Relaxed point defects in GaN (P63mc)

Each is one defect in a periodic cell, named by the atoms that it adds and removes. Nearby atoms may have rearranged, and its site needn't be the most stable one. Unless it was free, the lattice is the bulk crystal's, which may come from another functional.

Be in place of one Ga atom (BeGa35N36, charge -1), loosely relaxed in r2SCAN:
72
Lattice="9.5494 0 0 4.7747 8.27 0 0 0 10.3669" pbc="T T T"
Be 9.55 1.838 0.004
Ga 4.784 4.599 -0.001
Ga 9.557 7.354 -0.001
N 9.551 1.835 1.817
N 3.188 1.838 1.952
N 6.367 1.837 1.952
N 4.779 4.593 1.956
N 7.96 4.593 1.951
N 11.146 4.593 1.951
N 6.369 7.349 1.951
N 9.552 7.35 1.957
N 12.736 7.348 1.953
Ga 1.559 0.939 2.537
Ga 7.996 0.938 2.539
Ga 9.553 3.631 2.537
Ga 4.777 0.921 2.584
Ga 3.184 3.673 2.586
Ga 6.374 3.672 2.586
Ga 4.779 6.435 2.586
Ga 7.957 6.428 2.583
Ga 11.147 6.428 2.584
N 1.594 0.924 4.516
N 4.782 0.922 4.546
N 7.969 0.923 4.518
N 3.189 3.677 4.546
N 6.375 3.677 4.547
N 9.557 3.672 4.516
N 4.782 6.437 4.546
N 7.964 6.434 4.545
N 11.149 6.434 4.546
Ga 3.18 1.834 5.183
Ga 6.383 1.835 5.184
Ga 9.556 1.84 5.177
Ga 4.782 4.597 5.182
Ga 7.975 4.591 5.184
Ga 11.138 4.591 5.183
Ga 6.374 7.365 5.184
Ga 9.556 7.353 5.185
Ga 12.739 7.365 5.185
N 3.178 1.831 7.141
N 6.379 1.83 7.142
N 9.552 1.835 7.115
N 4.779 4.593 7.133
N 7.971 4.587 7.142
N 11.136 4.588 7.141
N 9.552 7.349 7.138
N 6.369 7.362 7.142
N 12.735 7.361 7.143
Ga 1.569 0.934 7.833
Ga 4.777 0.919 7.783
Ga 7.986 0.933 7.833
Ga 9.554 3.643 7.833
Ga 3.185 3.673 7.777
Ga 6.372 3.672 7.778
Ga 4.778 6.435 7.778
Ga 7.958 6.429 7.783
Ga 11.146 6.429 7.783
N 4.782 0.928 9.735
N 3.196 3.681 9.725
N 6.372 3.68 9.726
N 4.783 6.434 9.726
N 7.961 6.431 9.735
N 11.154 6.431 9.735
N 1.499 0.987 9.775
N 8.066 0.981 9.776
N 9.562 3.555 9.775
Ga 3.144 1.838 10.359
Ga 6.421 1.836 10.361
Ga 7.996 4.557 10.359
Ga 11.122 4.557 10.359
Ga 6.356 7.401 10.359
Ga 12.759 7.398 10.361

Be in place of one Ga atom (BeGa35N36, charge +1), loosely relaxed in r2SCAN:
72
Lattice="9.5494 0 0 4.7747 8.27 0 0 0 10.3669" pbc="T T T"
Ga 4.794 4.556 0.031
Ga 7.99 4.638 0.01
Ga 11.122 4.604 0.015
Ga 6.253 7.342 0.003
Ga 9.56 7.347 0.023
Ga 12.825 7.301 0.005
Ga 6.344 1.941 0.076
Ga 3.391 1.971 0.108
Be 9.545 2.07 0.151
N 9.547 1.906 1.856
N 6.349 7.37 1.941
N 12.748 7.358 1.942
N 3.19 1.831 1.968
N 6.387 1.834 1.964
N 4.78 4.569 1.973
N 7.946 4.63 1.955
N 11.157 4.616 1.958
N 9.554 7.36 1.964
Ga 1.535 0.947 2.55
Ga 4.79 0.9 2.639
Ga 8.022 0.935 2.56
Ga 3.169 3.695 2.635
Ga 6.391 3.693 2.628
Ga 9.547 3.702 2.574
Ga 4.777 6.426 2.6
Ga 11.154 6.446 2.6
Ga 7.944 6.459 2.598
N 1.584 0.928 4.51
N 7.972 0.922 4.515
N 9.551 3.715 4.52
N 4.779 6.42 4.544
N 11.148 6.445 4.549
N 7.955 6.452 4.548
N 4.78 0.937 4.581
N 3.177 3.667 4.576
N 6.383 3.671 4.571
Ga 9.551 1.879 5.128
Ga 3.157 1.825 5.207
Ga 6.399 1.831 5.201
Ga 4.78 4.585 5.186
Ga 7.973 4.615 5.198
Ga 11.132 4.609 5.198
Ga 6.359 7.365 5.173
Ga 9.553 7.351 5.19
Ga 12.743 7.358 5.172
N 9.53 1.903 7.043
N 4.772 4.546 7.135
N 12.745 7.34 7.128
N 6.337 7.352 7.132
N 9.547 7.352 7.144
N 3.131 1.797 7.205
N 6.401 1.807 7.187
N 7.959 4.613 7.158
N 11.133 4.6 7.158
Ga 8.051 0.91 7.742
Ga 1.457 0.921 7.756
Ga 4.776 0.91 7.757
Ga 3.164 3.663 7.761
Ga 6.383 3.669 7.76
Ga 9.542 3.677 7.83
Ga 4.769 6.386 7.758
Ga 11.146 6.443 7.77
Ga 7.94 6.458 7.771
N 8.665 0.788 9.649
N 0.762 0.823 9.653
N 4.834 0.926 9.732
N 3.168 3.663 9.722
N 6.412 3.673 9.72
N 4.778 6.3 9.705
N 7.924 6.519 9.734
N 11.17 6.478 9.732
N 9.55 3.642 9.792

Be in place of one Ga atom (BeGa35N36, atomic moments summing to 0.8 μB), loosely relaxed in r2SCAN:
72
Lattice="9.5494 0 0 4.7747 8.27 0 0 0 10.3669" pbc="T T T"
Ga 3.158 1.844 0
Ga 6.428 1.843 0
Be 9.573 1.852 0.024
Ga 4.794 4.603 0.005
Ga 11.134 4.565 0
Ga 9.565 7.357 0.005
Ga 12.77 7.398 0.001
N 9.558 1.836 1.814
N 3.193 1.838 1.953
N 6.373 1.838 1.953
N 4.783 4.592 1.958
N 7.964 4.594 1.952
N 11.151 4.593 1.953
N 6.375 7.347 1.952
N 9.558 7.35 1.957
N 12.741 7.347 1.954
Ga 1.563 0.933 2.546
Ga 7.998 0.934 2.548
Ga 9.554 3.632 2.546
Ga 4.781 0.917 2.593
Ga 3.186 3.671 2.594
Ga 6.377 3.671 2.594
Ga 4.782 6.432 2.593
Ga 7.961 6.427 2.591
Ga 11.149 6.427 2.593
N 1.597 0.925 4.518
N 4.787 0.924 4.549
N 7.975 0.924 4.519
N 3.193 3.678 4.549
N 6.38 3.678 4.549
N 9.561 3.672 4.518
N 4.787 6.437 4.549
N 7.969 6.435 4.548
N 11.154 6.435 4.549
Ga 3.185 1.836 5.186
Ga 6.39 1.838 5.187
Ga 9.563 1.843 5.181
Ga 4.788 4.599 5.185
Ga 7.981 4.594 5.187
Ga 11.143 4.593 5.186
Ga 6.38 7.366 5.187
Ga 9.561 7.355 5.188
Ga 12.746 7.366 5.187
N 3.181 1.831 7.144
N 6.382 1.83 7.144
N 9.555 1.835 7.118
N 4.782 4.593 7.136
N 7.975 4.587 7.144
N 11.138 4.587 7.144
N 9.556 7.349 7.14
N 6.373 7.361 7.145
N 12.739 7.36 7.145
Ga 1.572 0.931 7.833
Ga 4.781 0.917 7.782
Ga 7.989 0.93 7.832
Ga 9.555 3.643 7.833
Ga 3.187 3.672 7.776
Ga 6.375 3.672 7.777
Ga 4.781 6.433 7.777
Ga 7.962 6.429 7.782
Ga 11.148 6.429 7.783
N 4.789 0.928 9.735
N 3.201 3.682 9.725
N 6.378 3.681 9.726
N 4.79 6.435 9.727
N 7.967 6.433 9.735
N 11.16 6.434 9.736
N 1.505 0.988 9.777
N 8.069 0.98 9.776
N 9.568 3.557 9.777
Ga 8.004 4.565 10.365
Ga 6.367 7.401 10.366

V in place of one Ga atom (Ga35N36V, charge +2), relaxed in r2SCAN:
72
Lattice="9.5494 0 0 4.7747 8.27 0 0 0 10.3669" pbc="T T T"
Ga 3.226 1.873 0.019
Ga 6.34 1.87 0.019
Ga 4.784 4.598 0.007
Ga 7.924 4.614 0.017
Ga 11.194 4.61 0.018
Ga 6.369 7.308 0.018
Ga 12.749 7.309 0.019
Ga 9.558 7.354 0.013
N 9.551 1.837 1.818
N 7.957 4.595 1.948
N 6.369 7.346 1.949
N 3.189 1.839 1.951
N 6.366 1.84 1.951
N 4.778 4.592 1.954
N 11.149 4.593 1.95
N 9.554 7.35 1.956
N 12.738 7.345 1.951
Ga 1.638 0.892 2.593
Ga 4.777 0.91 2.607
Ga 7.916 0.892 2.595
Ga 3.193 3.678 2.609
Ga 6.364 3.678 2.609
Ga 9.552 3.726 2.592
Ga 4.779 6.423 2.608
Ga 7.968 6.435 2.606
Ga 11.138 6.434 2.607
N 1.59 0.924 4.527
N 7.97 0.924 4.528
N 9.555 3.671 4.526
N 4.78 0.922 4.551
N 3.189 3.677 4.552
N 6.373 3.677 4.552
N 4.781 6.435 4.551
N 7.964 6.434 4.551
N 11.149 6.434 4.551
Ga 3.191 1.842 5.18
Ga 6.37 1.843 5.181
Ga 9.555 1.84 5.166
Ga 4.781 4.597 5.186
Ga 7.961 4.597 5.181
Ga 11.15 4.597 5.18
Ga 6.371 7.35 5.181
Ga 12.74 7.35 5.181
Ga 9.556 7.353 5.186
N 3.182 1.834 7.145
N 6.372 1.835 7.146
N 9.551 1.836 7.127
N 4.779 4.593 7.137
N 7.966 4.591 7.146
N 11.141 4.59 7.144
N 9.553 7.35 7.137
N 6.37 7.355 7.146
N 12.736 7.353 7.146
Ga 1.593 0.92 7.724
Ga 7.96 0.918 7.724
Ga 9.554 3.672 7.722
Ga 4.777 0.912 7.762
Ga 3.192 3.678 7.763
Ga 6.365 3.678 7.764
Ga 4.779 6.425 7.764
Ga 7.967 6.435 7.763
Ga 11.139 6.433 7.763
N 4.782 0.918 9.724
N 3.194 3.68 9.719
N 6.375 3.679 9.72
N 4.784 6.435 9.721
N 7.971 6.437 9.722
N 11.147 6.435 9.725
N 1.526 0.978 9.762
N 8.034 0.964 9.764
N 9.568 3.584 9.761
V 9.554 1.838 10.352

V in place of one Ga atom (Ga35N36V, atomic moments summing to 1.9 μB), relaxed in r2SCAN:
72
Lattice="9.5494 0 0 4.7747 8.27 0 0 0 10.3669" pbc="T T T"
Ga 3.198 1.844 0.003
Ga 6.363 1.842 0.005
Ga 4.783 4.598 0.002
Ga 7.96 4.606 0.005
Ga 11.154 4.602 0.004
Ga 6.378 7.344 0.005
Ga 12.735 7.343 0.005
Ga 9.556 7.353 0.002
N 3.191 1.837 1.955
N 6.366 1.837 1.956
N 9.552 1.836 1.959
N 4.779 4.593 1.953
N 7.961 4.596 1.956
N 11.147 4.595 1.956
N 6.372 7.347 1.956
N 9.553 7.35 1.954
N 12.735 7.346 1.956
Ga 1.595 0.919 2.588
Ga 4.778 0.916 2.595
Ga 7.961 0.917 2.589
Ga 3.188 3.674 2.592
Ga 6.37 3.675 2.592
Ga 9.554 3.673 2.589
Ga 4.779 6.43 2.592
Ga 7.963 6.432 2.595
Ga 11.143 6.431 2.594
N 1.598 0.922 4.545
N 4.782 0.92 4.546
N 7.965 0.921 4.546
N 3.192 3.679 4.543
N 6.373 3.679 4.544
N 9.556 3.678 4.547
N 4.783 6.434 4.544
N 7.966 6.436 4.547
N 11.147 6.436 4.545
Ga 3.19 1.842 5.179
Ga 6.372 1.842 5.18
Ga 9.556 1.841 5.186
Ga 4.782 4.598 5.185
Ga 7.964 4.598 5.182
Ga 11.15 4.597 5.18
Ga 6.373 7.353 5.181
Ga 9.557 7.354 5.186
Ga 12.74 7.353 5.18
N 3.19 1.839 7.13
N 6.365 1.839 7.132
N 9.553 1.835 7.145
N 4.779 4.593 7.137
N 7.959 4.595 7.135
N 11.149 4.595 7.131
N 6.37 7.347 7.133
N 9.554 7.35 7.138
N 12.736 7.345 7.131
Ga 1.606 0.914 7.765
Ga 4.777 0.919 7.773
Ga 7.95 0.911 7.761
Ga 3.188 3.675 7.775
Ga 6.37 3.675 7.775
Ga 9.555 3.684 7.766
Ga 4.779 6.431 7.775
Ga 7.962 6.432 7.775
Ga 11.145 6.43 7.773
N 1.631 0.905 9.716
N 4.781 0.92 9.727
N 7.93 0.901 9.714
N 3.194 3.681 9.727
N 6.374 3.679 9.728
N 9.559 3.715 9.716
N 4.782 6.434 9.728
N 7.967 6.436 9.726
N 11.147 6.433 9.726
V 9.549 1.835 10.323

V in place of one Ga atom (Ga35N36V, charge +1, atomic moments summing to 0.9 μB), relaxed in r2SCAN:
72
Lattice="9.5494 0 0 4.7747 8.27 0 0 0 10.3669" pbc="T T T"
Ga 3.213 1.862 0.015
Ga 6.346 1.86 0.014
Ga 4.789 4.602 0.004
Ga 7.951 4.606 0.007
Ga 11.177 4.605 0.014
Ga 6.374 7.336 0.008
Ga 12.742 7.32 0.014
Ga 9.559 7.355 0.007
N 9.542 1.83 1.882
N 7.959 4.595 1.948
N 6.371 7.346 1.948
N 3.185 1.838 1.957
N 6.362 1.839 1.955
N 4.778 4.593 1.954
N 11.145 4.59 1.956
N 9.554 7.35 1.954
N 12.734 7.341 1.955
Ga 1.606 0.905 2.586
Ga 4.773 0.914 2.602
Ga 7.932 0.901 2.594
Ga 3.19 3.676 2.601
Ga 6.366 3.677 2.6
Ga 9.547 3.689 2.586
Ga 4.779 6.426 2.599
Ga 7.966 6.433 2.596
Ga 11.139 6.429 2.602
N 1.593 0.924 4.534
N 4.781 0.922 4.55
N 7.967 0.922 4.537
N 3.191 3.679 4.548
N 6.374 3.678 4.548
N 9.556 3.673 4.534
N 4.782 6.436 4.548
N 7.965 6.435 4.545
N 11.148 6.435 4.549
Ga 3.19 1.843 5.179
Ga 6.371 1.842 5.182
Ga 9.554 1.84 5.178
Ga 4.782 4.597 5.185
Ga 7.963 4.598 5.18
Ga 11.15 4.596 5.179
Ga 6.373 7.352 5.18
Ga 9.556 7.354 5.184
Ga 12.74 7.351 5.183
N 3.186 1.837 7.137
N 6.372 1.836 7.143
N 9.55 1.834 7.137
N 4.78 4.594 7.137
N 7.964 4.594 7.139
N 11.145 4.592 7.137
N 6.371 7.352 7.139
N 9.554 7.35 7.136
N 12.737 7.352 7.143
Ga 1.599 0.918 7.745
Ga 9.554 3.678 7.746
Ga 4.777 0.915 7.767
Ga 7.957 0.915 7.753
Ga 3.19 3.677 7.77
Ga 6.369 3.678 7.769
Ga 4.78 6.429 7.769
Ga 7.966 6.434 7.766
Ga 11.142 6.431 7.768
N 4.781 0.921 9.725
N 1.58 0.964 9.732
N 9.583 3.639 9.73
N 3.201 3.684 9.724
N 6.379 3.682 9.723
N 4.788 6.439 9.724
N 7.97 6.437 9.723
N 11.147 6.433 9.726
N 7.977 0.929 9.764
V 9.543 1.831 10.335
